Monoclinic CuZnGaS3 from first principles

CuZnGaS3 was built from CuCdGaS3 (Cm; itself a constructed crystal) by rearranging the Cu and Cd atoms into a pattern of space group P1, then replacing Cd by Zn.

Method
Our DFT code relaxed the cell in HSE06, with our DFT code's soft PAW datasets, plane waves to 420 eV, Gaussian smearing of 0.02 eV, and energies, forces and stresses corrected to twice the k-points along each axis by r2SCAN's change. A copy was also relaxed with r2SCAN (our DFT code) and the machine-learned potential PET-OMat-S.

Computing times, on virtual CPUs of a shared AMD EPYC server
Method | k-points | One run
HSE06 (our DFT code) | 3×3×3 | 2.7 min on 1 CPU
r2SCAN (our DFT code) | 5×5×5 | 2.9 min on 1 CPU
MVS (VASP) | 5×5×5 | not given
r2SCAN+D4 (our DFT code) | 5×5×5 | 71 s on 1 CPU
HSEsol (our DFT code) | 3×3×3 | 2.2 min on 1 CPU
PET-OMat-S | n/a | under 1 s on 1 CPU
One run is the wall time to compute the 12-atom cell from scratch, at fixed geometry with those k-points, plus any analysis of its bands, orbitals and charges, which differs between methods. Semilocal runs correct the energies, forces and stresses of HSE06 (our DFT code) and HSEsol (our DFT code) for a coarse k-mesh, and a single run's time leaves them out.

The formation energy's elemental references include the S8 molecule. The HSE06 k-mesh is coarse, which can put its gap about 0.05 eV off.

Structure
The crystal is monoclinic (Cm). Its primitive cell in extended XYZ format, in Å:
12
Lattice="6.2948 1.8919 -0.003 3.9846 -1.8919 4.8732 2.3087 -3.7791 -4.8729" pbc="T T T"
S 10.304 -3.79 0.501
S 3.991 -1.88 0.542
S 6.89 -3.812 -1.162
S 6.866 0.035 -1.161
S 3.473 -3.812 -2.781
S 7.473 -1.857 2.112
Cu 8.608 -1.86 -4.777
Cu 9.168 -3.752 -1.527
Zn 6.37 -1.924 0.033
Zn 2.878 -1.924 -1.621
Ga 5.7 -3.703 -3.066
Ga 9.72 -1.954 1.733

Properties
Method | Band gap (eV) | Formation energy (eV/atom) | Volume per atom (Å³) | Bulk modulus (GPa)
HSE06 | 1.77 | −0.794 | 19.33 | 76
r2SCAN | 0.95 | −0.799 | 18.95 | 82
PET-OMat-S | n/a | −0.643 | 19.51 | 72

In HSE06 the gap is direct in this ordered cell. LDA in the program GPAW disagrees on the band gap, giving 0.41 eV. All-electron PBEsol in the program FLEUR disagrees on the band gap, giving 0.46 eV.

Stability
At 0 K, PBEsol in our DFT code finds no imaginary vibration at the zone centre.